Relaxed surfaces of Fe3AlSi2 (P4/mmm)

Miller indices refer to the conventional cell with roughly a = 2.8 Å, c = 8.4 Å. A slab's termination, or an adsorbate's site, needn't be the most stable one. Unless it was free, the lattice is the bulk crystal's, which may come from another functional.

A (110) slab (5 Al, 15 Fe and 10 Si atoms), relaxed in RPBE:
30
Lattice="3.9656 0 0 0 8.4561 0 0 0 22.0713" pbc="T T F"
Si 1.983 1.377 7.036
Al 1.983 4.228 6.966
Si 1.983 7.079 7.036
Fe 0 2.68 7.08
Fe 0 5.777 7.08
Fe 0 0 7.17
Al 0 4.228 9.012
Fe 1.983 0 9.112
Si 0 1.415 9.058
Fe 1.983 2.708 9.066
Fe 1.983 5.748 9.066
Si 0 7.041 9.058
Fe 0 0 11.036
Si 1.983 1.421 11.036
Fe 0 2.714 11.036
Al 1.983 4.228 11.036
Fe 0 5.742 11.036
Si 1.983 7.035 11.036
Fe 1.983 0 12.959
Si 0 1.415 13.013
Fe 1.983 2.708 13.006
Fe 1.983 5.748 13.006
Si 0 7.041 13.013
Al 0 4.228 13.059
Fe 0 0 14.901
Si 1.983 1.377 15.035
Fe 0 2.68 14.991
Fe 0 5.777 14.991
Si 1.983 7.079 15.035
Al 1.983 4.228 15.105

A (110) slab with H added as an adsorbate (10 Al, 30 Fe, 1 H and 20 Si atoms), relaxed in RPBE with the first 36 atoms held:
61
Lattice="7.9313 0 0 0 8.4561 0 0 0 22.0713" pbc="T T F"
Al 1.983 4.228 5.716
Al 5.948 4.228 5.716
Si 1.983 1.377 5.786
Si 5.948 1.377 5.786
Fe 0 2.68 5.83
Fe 3.966 2.68 5.83
Fe 0 5.777 5.83
Fe 3.966 5.777 5.83
Si 1.983 7.079 5.786
Si 5.948 7.079 5.786
Fe 0 0 5.92
Fe 3.966 0 5.92
Si 0 1.415 7.808
Si 3.966 1.415 7.808
Fe 1.983 2.708 7.816
Fe 5.948 2.708 7.816
Al 0 4.228 7.762
Al 3.966 4.228 7.762
Fe 1.983 5.748 7.816
Fe 5.948 5.748 7.816
Si 0 7.041 7.808
Si 3.966 7.041 7.808
Fe 1.983 0 7.862
Fe 5.948 0 7.862
Fe 0 0 9.786
Fe 3.966 0 9.786
Si 1.983 1.421 9.786
Si 5.948 1.421 9.786
Fe 0 2.714 9.786
Fe 3.966 2.714 9.786
Al 1.983 4.228 9.786
Al 5.948 4.228 9.786
Fe 0 5.742 9.786
Fe 3.966 5.742 9.786
Si 1.983 7.035 9.786
Si 5.948 7.035 9.786
Fe 1.985 0 11.716
Fe 5.945 0 11.715
Si 0 1.408 11.76
Si 3.964 1.423 11.77
Fe 1.983 2.711 11.765
Fe 5.947 2.708 11.762
Al 3.967 4.228 11.792
Al 7.928 4.228 11.8
Fe 1.983 5.745 11.765
Fe 5.947 5.748 11.762
Si 0 7.048 11.76
Si 3.964 7.033 11.77
Fe 3.963 0 13.648
Fe -0.001 0 13.657
Fe 7.929 2.654 13.738
Fe 7.929 5.802 13.738
Si 1.994 1.381 13.804
Si 5.934 1.376 13.8
Fe 3.969 2.726 13.778
Al 1.92 4.228 13.83
Al 5.999 4.228 13.831
Fe 3.969 5.73 13.778
Si 1.994 7.075 13.804
Si 5.934 7.081 13.8
H 3.721 4.228 14.67

A (110) slab with H added as an adsorbate (10 Al, 30 Fe, 1 H and 20 Si atoms), relaxed in RPBE with the first 36 atoms held:
61
Lattice="7.9313 0 0 0 8.4561 0 0 0 22.0713" pbc="T T F"
Al 1.983 4.228 5.716
Al 5.948 4.228 5.716
Si 1.983 1.377 5.786
Si 5.948 1.377 5.786
Fe 0 2.68 5.83
Fe 3.966 2.68 5.83
Fe 0 5.777 5.83
Fe 3.966 5.777 5.83
Si 1.983 7.079 5.786
Si 5.948 7.079 5.786
Fe 0 0 5.92
Fe 3.966 0 5.92
Si 0 1.415 7.808
Si 3.966 1.415 7.808
Fe 1.983 2.708 7.816
Fe 5.948 2.708 7.816
Al 0 4.228 7.762
Al 3.966 4.228 7.762
Fe 1.983 5.748 7.816
Fe 5.948 5.748 7.816
Si 0 7.041 7.808
Si 3.966 7.041 7.808
Fe 1.983 0 7.862
Fe 5.948 0 7.862
Fe 0 0 9.786
Fe 3.966 0 9.786
Si 1.983 1.421 9.786
Si 5.948 1.421 9.786
Fe 0 2.714 9.786
Fe 3.966 2.714 9.786
Al 1.983 4.228 9.786
Al 5.948 4.228 9.786
Fe 0 5.742 9.786
Fe 3.966 5.742 9.786
Si 1.983 7.035 9.786
Si 5.948 7.035 9.786
Fe 1.964 0 11.714
Fe 5.966 0 11.713
Si 0 1.431 11.77
Si 3.965 1.417 11.762
Fe 1.982 2.709 11.76
Fe 5.949 2.709 11.76
Al 0 4.228 11.817
Al 3.965 4.228 11.813
Fe 1.982 5.747 11.76
Fe 5.949 5.747 11.76
Si 0 7.025 11.77
Si 3.965 7.039 11.762
Fe 3.966 0 13.633
Fe 0.001 0 13.703
Fe -0.001 2.682 13.746
Fe 3.966 2.668 13.745
Fe -0.001 5.774 13.746
Fe 3.966 5.788 13.745
Si 1.986 1.362 13.786
Si 5.946 1.359 13.786
Si 1.986 7.094 13.786
Si 5.946 7.098 13.786
Al 1.992 4.228 13.861
Al 5.94 4.228 13.862
H 7.891 0 15.232

A (110) slab with CH3 added as an adsorbate (10 Al, 1 C, 30 Fe, 3 H and 20 Si atoms), relaxed in RPBE with the first 36 atoms held:
64
Lattice="7.9313 0 0 0 8.4561 0 0 0 22.0713" pbc="T T F"
Al 1.983 4.228 5.716
Al 5.948 4.228 5.716
Si 1.983 1.377 5.786
Si 5.948 1.377 5.786
Fe 0 2.68 5.83
Fe 3.966 2.68 5.83
Fe 0 5.777 5.83
Fe 3.966 5.777 5.83
Si 1.983 7.079 5.786
Si 5.948 7.079 5.786
Fe 0 0 5.92
Fe 3.966 0 5.92
Si 0 1.415 7.808
Si 3.966 1.415 7.808
Fe 1.983 2.708 7.816
Fe 5.948 2.708 7.816
Al 0 4.228 7.762
Al 3.966 4.228 7.762
Fe 1.983 5.748 7.816
Fe 5.948 5.748 7.816
Si 0 7.041 7.808
Si 3.966 7.041 7.808
Fe 1.983 0 7.862
Fe 5.948 0 7.862
Fe 0 0 9.786
Fe 3.966 0 9.786
Si 1.983 1.421 9.786
Si 5.948 1.421 9.786
Fe 0 2.714 9.786
Fe 3.966 2.714 9.786
Al 1.983 4.228 9.786
Al 5.948 4.228 9.786
Fe 0 5.742 9.786
Fe 3.966 5.742 9.786
Si 1.983 7.035 9.786
Si 5.948 7.035 9.786
Fe 1.974 0 11.715
Fe 5.955 0 11.716
Si 3.968 1.401 11.754
Si 7.929 1.428 11.784
Fe 1.977 2.701 11.757
Fe 5.953 2.714 11.77
Al 0.004 4.228 11.806
Al 3.963 4.228 11.789
Fe 5.953 5.742 11.77
Fe 1.977 5.755 11.757
Si 7.929 7.028 11.784
Si 3.968 7.055 11.754
Fe 7.928 0 13.646
Fe 3.97 0 13.67
Fe 3.961 2.634 13.717
Fe 3.961 5.822 13.717
Si 1.961 1.373 13.79
Si 5.968 1.394 13.791
Fe 0.018 2.77 13.83
Al 2.076 4.228 13.774
Al 5.868 4.228 13.828
Fe 0.018 5.686 13.83
Si 1.961 7.083 13.79
Si 5.968 7.062 13.791
C 7.364 4.228 15.425
H 0.02 3.333 15.771
H 0.02 5.123 15.771
H 6.447 4.228 16.045

A (110) slab with CH3 added as an adsorbate (10 Al, 1 C, 30 Fe, 3 H and 20 Si atoms), relaxed in RPBE with the first 36 atoms held:
64
Lattice="7.9313 0 0 0 8.4561 0 0 0 22.0713" pbc="T T F"
Al 1.983 4.228 5.716
Al 5.948 4.228 5.716
Si 1.983 1.377 5.786
Si 5.948 1.377 5.786
Fe 0 2.68 5.83
Fe 3.966 2.68 5.83
Fe 0 5.777 5.83
Fe 3.966 5.777 5.83
Si 1.983 7.079 5.786
Si 5.948 7.079 5.786
Fe 0 0 5.92
Fe 3.966 0 5.92
Si 0 1.415 7.808
Si 3.966 1.415 7.808
Fe 1.983 2.708 7.816
Fe 5.948 2.708 7.816
Al 0 4.228 7.762
Al 3.966 4.228 7.762
Fe 1.983 5.748 7.816
Fe 5.948 5.748 7.816
Si 0 7.041 7.808
Si 3.966 7.041 7.808
Fe 1.983 0 7.862
Fe 5.948 0 7.862
Fe 0 0 9.786
Fe 3.966 0 9.786
Si 1.983 1.421 9.786
Si 5.948 1.421 9.786
Fe 0 2.714 9.786
Fe 3.966 2.714 9.786
Al 1.983 4.228 9.786
Al 5.948 4.228 9.786
Fe 0 5.742 9.786
Fe 3.966 5.742 9.786
Si 1.983 7.035 9.786
Si 5.948 7.035 9.786
Fe 1.993 0.004 11.723
Fe 5.941 2.717 11.749
Fe 5.933 8.449 11.711
Si 3.971 1.416 11.78
Si 7.922 1.417 11.752
Fe 1.987 2.703 11.769
Al 0 4.233 11.804
Al 3.966 4.224 11.823
Fe 1.989 5.749 11.758
Fe 5.943 5.748 11.758
Si 0 7.038 11.759
Si 3.966 7.046 11.778
Fe 0.018 8.444 13.639
Fe 3.988 0.042 13.721
Si 6.01 1.376 13.708
Fe 0.002 2.701 13.733
Fe 3.958 5.788 13.747
Fe 7.93 5.775 13.744
Si 1.935 1.386 13.776
Fe 3.993 2.642 13.792
Al 5.941 4.234 13.847
Si 1.98 7.08 13.774
Si 5.95 7.077 13.785
Al 1.986 4.225 13.85
C 3.29 1.333 15.428
H 3.917 0.448 15.714
H 3.876 2.253 15.724
H 2.4 1.307 16.075

A (110) slab with CH3 added as an adsorbate (10 Al, 1 C, 30 Fe, 3 H and 20 Si atoms), relaxed in RPBE with the first 36 atoms held:
64
Lattice="7.9313 0 0 0 8.4561 0 0 0 22.0713" pbc="T T F"
Al 1.983 4.228 5.716
Al 5.948 4.228 5.716
Si 1.983 1.377 5.786
Si 5.948 1.377 5.786
Fe 0 2.68 5.83
Fe 3.966 2.68 5.83
Fe 0 5.777 5.83
Fe 3.966 5.777 5.83
Si 1.983 7.079 5.786
Si 5.948 7.079 5.786
Fe 0 0 5.92
Fe 3.966 0 5.92
Si 0 1.415 7.808
Si 3.966 1.415 7.808
Fe 1.983 2.708 7.816
Fe 5.948 2.708 7.816
Al 0 4.228 7.762
Al 3.966 4.228 7.762
Fe 1.983 5.748 7.816
Fe 5.948 5.748 7.816
Si 0 7.041 7.808
Si 3.966 7.041 7.808
Fe 1.983 0 7.862
Fe 5.948 0 7.862
Fe 0 0 9.786
Fe 3.966 0 9.786
Si 1.983 1.421 9.786
Si 5.948 1.421 9.786
Fe 0 2.714 9.786
Fe 3.966 2.714 9.786
Al 1.983 4.228 9.786
Al 5.948 4.228 9.786
Fe 0 5.742 9.786
Fe 3.966 5.742 9.786
Si 1.983 7.035 9.786
Si 5.948 7.035 9.786
Fe 1.979 8.455 11.71
Fe 5.952 8.455 11.71
Si 0 1.419 11.771
Si 3.966 1.412 11.76
Fe 1.971 2.707 11.762
Fe 5.96 2.707 11.762
Al 0 4.22 11.839
Al 3.966 4.231 11.804
Fe 1.98 5.748 11.757
Fe 5.951 5.748 11.757
Si 0 7.041 11.762
Si 3.966 7.042 11.764
Fe 0 0.013 13.637
Fe 3.966 0.007 13.657
Fe 3.966 2.675 13.721
Fe 0 5.799 13.739
Fe 3.966 5.78 13.745
Si 1.98 1.389 13.775
Si 5.952 1.389 13.775
Al 1.994 4.229 13.843
Al 5.937 4.229 13.843
Si 1.992 7.087 13.784
Si 5.94 7.087 13.784
Fe 0 2.705 13.891
C 0 2.881 15.991
H 0 1.864 16.402
H 0.886 3.405 16.372
H 7.045 3.405 16.372

A (103) slab (5 Al, 15 Fe and 10 Si atoms), relaxed in RPBE:
30
Lattice="2.8041 0 0 0 11.9279 0 0 0 22.2604" pbc="T T F"
Al 1.402 3.981 6.994
Fe 0 1.867 7.07
Si 1.402 11.893 7.145
Fe 0 6.103 7.243
Si 1.402 7.996 7.17
Fe 0 9.917 7.249
Al 1.402 2.012 9.093
Si 1.402 6.003 9.129
Fe 0 11.87 9.101
Fe 0 4.1 9.187
Fe 0 7.961 9.221
Si 1.402 9.959 9.176
Al 1.402 0.031 11.13
Si 1.402 4.009 11.081
Fe 0 5.995 11.13
Fe 0 9.885 11.087
Fe 0 2.105 11.173
Si 1.402 7.981 11.179
Fe 0 4.029 13.039
Si 1.402 2.03 13.084
Si 1.402 5.986 13.132
Fe 0 7.89 13.073
Fe 0 0.12 13.16
Al 1.402 9.978 13.167
Fe 0 2.073 15.011
Fe 0 5.887 15.017
Si 1.402 0.097 15.116
Si 1.402 3.994 15.09
Fe 0 10.122 15.19
Al 1.402 8.008 15.266

A (103) slab with H added as an adsorbate (15 Al, 45 Fe, 1 H and 30 Si atoms), relaxed in RPBE with the first 51 atoms held:
91
Lattice="8.4124 0 0 0 11.9279 0 0 0 22.2604" pbc="T T F"
Al 1.402 3.981 5.744
Al 4.206 3.981 5.744
Al 7.01 3.981 5.744
Fe 0 1.867 5.82
Fe 2.804 1.867 5.82
Fe 5.608 1.867 5.82
Si 1.402 7.996 5.92
Si 4.206 7.996 5.92
Si 7.01 7.996 5.92
Si 1.402 11.893 5.895
Si 4.206 11.893 5.895
Si 7.01 11.893 5.895
Fe 0 6.103 5.993
Fe 2.804 6.103 5.993
Fe 5.608 6.103 5.993
Fe 0 9.917 5.999
Fe 2.804 9.917 5.999
Fe 5.608 9.917 5.999
Al 1.402 2.012 7.843
Al 4.206 2.012 7.843
Al 7.01 2.012 7.843
Fe 0 4.1 7.937
Fe 2.804 4.1 7.937
Fe 5.608 4.1 7.937
Si 1.402 6.003 7.879
Si 4.206 6.003 7.879
Si 7.01 6.003 7.879
Si 1.402 9.959 7.926
Si 4.206 9.959 7.926
Si 7.01 9.959 7.926
Fe 0 11.87 7.851
Fe 2.804 11.87 7.851
Fe 5.608 11.87 7.851
Fe 0 7.961 7.971
Fe 2.804 7.961 7.971
Fe 5.608 7.961 7.971
Si 1.402 4.009 9.831
Si 4.206 4.009 9.831
Si 7.01 4.009 9.831
Fe 0 9.885 9.837
Fe 2.804 9.885 9.837
Fe 5.608 9.885 9.837
Al 1.402 0.031 9.88
Al 4.206 0.031 9.88
Al 7.01 0.031 9.88
Fe 0 5.995 9.88
Fe 2.804 5.995 9.88
Fe 5.608 5.995 9.88
Si 1.402 7.981 9.929
Si 4.206 7.981 9.929
Si 7.01 7.981 9.929
Fe 0 2.105 9.923
Fe 2.805 2.105 9.923
Fe 5.608 2.105 9.924
Si 1.402 2.038 11.838
Si 4.209 2.031 11.838
Si 7.008 2.031 11.838
Fe 2.807 4.028 11.787
Fe 5.608 4.03 11.789
Fe 8.41 4.028 11.787
Fe 0.003 7.89 11.827
Fe 2.801 7.89 11.827
Fe 5.608 7.895 11.825
Fe 2.805 0.126 11.909
Fe 5.608 0.118 11.915
Fe 8.411 0.126 11.909
Si 1.402 5.978 11.886
Si 4.208 5.99 11.888
Si 7.008 5.99 11.888
Al 1.402 9.982 11.917
Al 4.2 9.979 11.927
Al 7.016 9.979 11.927
Si 1.402 0.138 13.832
Fe 2.812 2.079 13.766
Fe 5.608 2.065 13.767
Fe 8.404 2.079 13.766
Si 1.402 3.993 13.84
Si 4.222 3.992 13.845
Si 6.995 3.992 13.845
Fe 2.814 5.876 13.772
Fe 5.608 5.89 13.775
Fe 8.403 5.876 13.772
Si 4.202 0.087 13.871
Si 7.015 0.087 13.871
Fe 5.608 10.114 13.944
Al 1.402 7.935 13.983
Al 4.201 8.004 14.027
Al 7.016 8.004 14.027
Fe 0.038 10.126 13.978
Fe 2.766 10.126 13.978
H 1.402 9.601 14.922

A (103) slab with H added as an adsorbate (15 Al, 45 Fe, 1 H and 30 Si atoms), relaxed in RPBE with the first 51 atoms held:
91
Lattice="8.4124 0 0 0 11.9279 0 0 0 22.2604" pbc="T T F"
Al 1.402 3.981 5.744
Al 4.206 3.981 5.744
Al 7.01 3.981 5.744
Fe 0 1.867 5.82
Fe 2.804 1.867 5.82
Fe 5.608 1.867 5.82
Si 1.402 7.996 5.92
Si 4.206 7.996 5.92
Si 7.01 7.996 5.92
Si 1.402 11.893 5.895
Si 4.206 11.893 5.895
Si 7.01 11.893 5.895
Fe 0 6.103 5.993
Fe 2.804 6.103 5.993
Fe 5.608 6.103 5.993
Fe 0 9.917 5.999
Fe 2.804 9.917 5.999
Fe 5.608 9.917 5.999
Al 1.402 2.012 7.843
Al 4.206 2.012 7.843
Al 7.01 2.012 7.843
Fe 0 4.1 7.937
Fe 2.804 4.1 7.937
Fe 5.608 4.1 7.937
Si 1.402 6.003 7.879
Si 4.206 6.003 7.879
Si 7.01 6.003 7.879
Si 1.402 9.959 7.926
Si 4.206 9.959 7.926
Si 7.01 9.959 7.926
Fe 0 11.87 7.851
Fe 2.804 11.87 7.851
Fe 5.608 11.87 7.851
Fe 0 7.961 7.971
Fe 2.804 7.961 7.971
Fe 5.608 7.961 7.971
Si 1.402 4.009 9.831
Si 4.206 4.009 9.831
Si 7.01 4.009 9.831
Fe 0 9.885 9.837
Fe 2.804 9.885 9.837
Fe 5.608 9.885 9.837
Al 1.402 0.031 9.88
Al 4.206 0.031 9.88
Al 7.01 0.031 9.88
Fe 0 5.995 9.88
Fe 2.804 5.995 9.88
Fe 5.608 5.995 9.88
Si 1.402 7.981 9.929
Si 4.206 7.981 9.929
Si 7.01 7.981 9.929
Fe 0 2.106 9.925
Fe 2.804 2.106 9.925
Fe 5.608 2.107 9.923
Si 1.402 2.025 11.839
Si 4.21 2.035 11.837
Si 7.006 2.035 11.837
Fe 2.807 4.031 11.791
Fe 5.608 4.036 11.796
Fe 8.41 4.031 11.791
Fe 0.004 7.891 11.829
Fe 2.8 7.891 11.829
Fe 5.608 7.886 11.827
Fe 2.809 0.123 11.911
Fe 5.608 0.122 11.908
Fe 8.408 0.123 11.911
Si 1.402 5.987 11.877
Si 4.198 5.989 11.901
Si 7.019 5.989 11.901
Al 1.402 9.991 11.915
Al 4.209 9.976 11.918
Al 7.008 9.976 11.918
Fe 2.819 2.065 13.766
Fe 5.608 2.084 13.766
Fe 8.398 2.065 13.766
Si 1.402 3.941 13.797
Fe 0.055 5.876 13.806
Fe 2.75 5.876 13.806
Fe 5.608 5.893 13.781
Si 1.402 0.099 13.865
Si 4.226 0.1 13.872
Si 6.99 0.1 13.872
Si 4.2 4.007 13.852
Si 7.016 4.007 13.852
Fe 2.818 10.133 13.941
Fe 5.608 10.115 13.945
Fe 8.399 10.133 13.941
Al 4.199 8.004 14.024
Al 7.018 8.004 14.024
Al 1.402 8.082 13.992
H 1.402 6.375 14.81

A (103) slab with H added as an adsorbate (15 Al, 45 Fe, 1 H and 30 Si atoms), relaxed in RPBE with the first 51 atoms held:
91
Lattice="8.4124 0 0 0 11.9279 0 0 0 22.2604" pbc="T T F"
Al 1.402 3.981 5.744
Al 4.206 3.981 5.744
Al 7.01 3.981 5.744
Fe 0 1.867 5.82
Fe 2.804 1.867 5.82
Fe 5.608 1.867 5.82
Si 1.402 7.996 5.92
Si 4.206 7.996 5.92
Si 7.01 7.996 5.92
Si 1.402 11.893 5.895
Si 4.206 11.893 5.895
Si 7.01 11.893 5.895
Fe 0 6.103 5.993
Fe 2.804 6.103 5.993
Fe 5.608 6.103 5.993
Fe 0 9.917 5.999
Fe 2.804 9.917 5.999
Fe 5.608 9.917 5.999
Al 1.402 2.012 7.843
Al 4.206 2.012 7.843
Al 7.01 2.012 7.843
Fe 0 4.1 7.937
Fe 2.804 4.1 7.937
Fe 5.608 4.1 7.937
Si 1.402 6.003 7.879
Si 4.206 6.003 7.879
Si 7.01 6.003 7.879
Si 1.402 9.959 7.926
Si 4.206 9.959 7.926
Si 7.01 9.959 7.926
Fe 0 11.87 7.851
Fe 2.804 11.87 7.851
Fe 5.608 11.87 7.851
Fe 0 7.961 7.971
Fe 2.804 7.961 7.971
Fe 5.608 7.961 7.971
Si 1.402 4.009 9.831
Si 4.206 4.009 9.831
Si 7.01 4.009 9.831
Fe 0 9.885 9.837
Fe 2.804 9.885 9.837
Fe 5.608 9.885 9.837
Al 1.402 0.031 9.88
Al 4.206 0.031 9.88
Al 7.01 0.031 9.88
Fe 0 5.995 9.88
Fe 2.804 5.995 9.88
Fe 5.608 5.995 9.88
Si 1.402 7.981 9.929
Si 4.206 7.981 9.929
Si 7.01 7.981 9.929
Fe 0 2.106 9.925
Fe 2.804 2.104 9.925
Fe 5.608 2.105 9.925
Si 1.402 2.035 11.842
Si 4.206 2.03 11.839
Si 7.011 2.035 11.842
Fe 0 4.036 11.796
Fe 2.805 4.03 11.79
Fe 5.607 4.031 11.79
Fe 0 7.895 11.823
Fe 2.803 7.891 11.824
Fe 5.609 7.891 11.824
Fe 0 0.126 11.911
Fe 2.805 0.121 11.913
Fe 5.608 0.121 11.913
Si 1.403 5.987 11.898
Si 4.207 5.988 11.889
Si 7.011 5.987 11.9
Al 1.403 9.981 11.915
Al 4.206 9.978 11.925
Al 7.009 9.981 11.915
Fe -0.001 2.082 13.768
Fe 2.809 2.07 13.767
Fe 5.604 2.071 13.767
Si 1.409 3.999 13.832
Si 4.207 3.987 13.844
Si 7.005 4.003 13.834
Fe 0.006 5.903 13.802
Fe 2.819 5.887 13.773
Fe 5.595 5.889 13.774
Si 1.402 0.106 13.87
Si 4.207 0.08 13.876
Si 7.01 0.106 13.87
Fe 0 10.128 13.929
Fe 2.788 10.112 13.949
Fe 5.624 10.112 13.949
Al 1.384 8 14.018
Al 4.206 8.018 14.018
Al 7.028 7.999 14.016
H 0.044 6.809 15.107

A (103) slab with CH3 added as an adsorbate (15 Al, 1 C, 45 Fe, 3 H and 30 Si atoms), relaxed in RPBE with the first 51 atoms held:
94
Lattice="8.4124 0 0 0 11.9279 0 0 0 22.2604" pbc="T T F"
Al 1.402 3.981 5.744
Al 4.206 3.981 5.744
Al 7.01 3.981 5.744
Fe 0 1.867 5.82
Fe 2.804 1.867 5.82
Fe 5.608 1.867 5.82
Si 1.402 7.996 5.92
Si 4.206 7.996 5.92
Si 7.01 7.996 5.92
Si 1.402 11.893 5.895
Si 4.206 11.893 5.895
Si 7.01 11.893 5.895
Fe 0 6.103 5.993
Fe 2.804 6.103 5.993
Fe 5.608 6.103 5.993
Fe 0 9.917 5.999
Fe 2.804 9.917 5.999
Fe 5.608 9.917 5.999
Al 1.402 2.012 7.843
Al 4.206 2.012 7.843
Al 7.01 2.012 7.843
Fe 0 4.1 7.937
Fe 2.804 4.1 7.937
Fe 5.608 4.1 7.937
Si 1.402 6.003 7.879
Si 4.206 6.003 7.879
Si 7.01 6.003 7.879
Si 1.402 9.959 7.926
Si 4.206 9.959 7.926
Si 7.01 9.959 7.926
Fe 0 11.87 7.851
Fe 2.804 11.87 7.851
Fe 5.608 11.87 7.851
Fe 0 7.961 7.971
Fe 2.804 7.961 7.971
Fe 5.608 7.961 7.971
Si 1.402 4.009 9.831
Si 4.206 4.009 9.831
Si 7.01 4.009 9.831
Fe 0 9.885 9.837
Fe 2.804 9.885 9.837
Fe 5.608 9.885 9.837
Al 1.402 0.031 9.88
Al 4.206 0.031 9.88
Al 7.01 0.031 9.88
Fe 0 5.995 9.88
Fe 2.804 5.995 9.88
Fe 5.608 5.995 9.88
Si 1.402 7.981 9.929
Si 4.206 7.981 9.929
Si 7.01 7.981 9.929
Fe 2.806 2.104 9.922
Fe 5.608 2.105 9.924
Fe 8.411 2.104 9.922
Si 1.402 2.036 11.831
Si 4.209 2.029 11.837
Si 7.008 2.029 11.837
Fe 2.808 4.026 11.786
Fe 5.608 4.029 11.789
Fe 8.409 4.026 11.786
Fe 0.004 7.89 11.827
Fe 2.8 7.89 11.827
Fe 5.608 7.898 11.823
Fe 2.809 0.118 11.907
Fe 5.608 0.114 11.913
Fe 8.407 0.118 11.907
Si 1.402 5.974 11.88
Si 4.21 5.988 11.885
Si 7.006 5.988 11.885
Al 1.402 9.982 11.933
Al 4.199 9.979 11.935
Al 7.017 9.979 11.935
Si 1.402 0.157 13.798
Fe 2.812 2.085 13.761
Fe 5.608 2.065 13.766
Fe 8.405 2.085 13.761
Si 1.402 3.999 13.838
Si 4.221 3.995 13.847
Si 6.996 3.995 13.847
Fe 2.814 5.881 13.765
Fe 5.608 5.891 13.776
Fe 8.403 5.881 13.765
Si 4.199 0.087 13.86
Si 7.018 0.087 13.86
Fe 5.608 10.117 13.946
Al 1.402 7.951 13.98
Al 4.201 8.006 14.006
Al 7.015 8.006 14.006
Fe 0.051 10.141 14.021
Fe 2.753 10.141 14.021
C 1.402 9.481 15.602
H 0.504 10.071 15.948
H 2.299 10.071 15.948
H 1.402 8.562 16.216

A (103) slab with CH3 added as an adsorbate (15 Al, 1 C, 45 Fe, 3 H and 30 Si atoms), relaxed in RPBE with the first 51 atoms held:
94
Lattice="8.4124 0 0 0 11.9279 0 0 0 22.2604" pbc="T T F"
Al 1.402 3.981 5.744
Al 4.206 3.981 5.744
Al 7.01 3.981 5.744
Fe 0 1.867 5.82
Fe 2.804 1.867 5.82
Fe 5.608 1.867 5.82
Si 1.402 7.996 5.92
Si 4.206 7.996 5.92
Si 7.01 7.996 5.92
Si 1.402 11.893 5.895
Si 4.206 11.893 5.895
Si 7.01 11.893 5.895
Fe 0 6.103 5.993
Fe 2.804 6.103 5.993
Fe 5.608 6.103 5.993
Fe 0 9.917 5.999
Fe 2.804 9.917 5.999
Fe 5.608 9.917 5.999
Al 1.402 2.012 7.843
Al 4.206 2.012 7.843
Al 7.01 2.012 7.843
Fe 0 4.1 7.937
Fe 2.804 4.1 7.937
Fe 5.608 4.1 7.937
Si 1.402 6.003 7.879
Si 4.206 6.003 7.879
Si 7.01 6.003 7.879
Si 1.402 9.959 7.926
Si 4.206 9.959 7.926
Si 7.01 9.959 7.926
Fe 0 11.87 7.851
Fe 2.804 11.87 7.851
Fe 5.608 11.87 7.851
Fe 0 7.961 7.971
Fe 2.804 7.961 7.971
Fe 5.608 7.961 7.971
Si 1.402 4.009 9.831
Si 4.206 4.009 9.831
Si 7.01 4.009 9.831
Fe 0 9.885 9.837
Fe 2.804 9.885 9.837
Fe 5.608 9.885 9.837
Al 1.402 0.031 9.88
Al 4.206 0.031 9.88
Al 7.01 0.031 9.88
Fe 0 5.995 9.88
Fe 2.804 5.995 9.88
Fe 5.608 5.995 9.88
Si 1.402 7.981 9.929
Si 4.206 7.981 9.929
Si 7.01 7.981 9.929
Fe -0.001 2.109 9.926
Fe 2.805 2.109 9.926
Fe 5.608 2.106 9.923
Si 1.402 2.023 11.833
Si 4.21 2.034 11.834
Si 7.006 2.034 11.834
Fe 2.811 4.043 11.794
Fe 5.608 4.039 11.793
Fe 8.406 4.043 11.793
Fe 0.006 7.886 11.836
Fe 2.798 7.886 11.836
Fe 5.608 7.884 11.823
Fe 2.809 0.122 11.909
Fe 5.608 0.121 11.907
Fe 8.407 0.122 11.909
Si 1.402 5.988 11.901
Si 4.197 5.989 11.916
Si 7.019 5.989 11.916
Al 1.402 9.991 11.91
Al 4.21 9.976 11.914
Al 7.007 9.976 11.913
Si 1.402 3.917 13.75
Fe 2.821 2.06 13.761
Fe 5.608 2.079 13.763
Fe 8.395 2.059 13.761
Si 4.208 4.003 13.837
Si 7.009 4.004 13.837
Fe 5.608 5.895 13.789
Si 1.402 0.096 13.862
Si 4.227 0.096 13.874
Si 6.99 0.096 13.874
Fe 0.063 5.857 13.856
Fe 2.742 5.857 13.855
Fe 2.817 10.131 13.932
Fe 5.608 10.112 13.943
Fe 8.4 10.131 13.932
Al 4.2 8.009 13.996
Al 7.017 8.009 13.996
Al 1.402 8.068 13.989
C 1.403 6.487 15.515
H 0.505 5.889 15.832
H 2.297 5.888 15.836
H 1.402 7.381 16.167
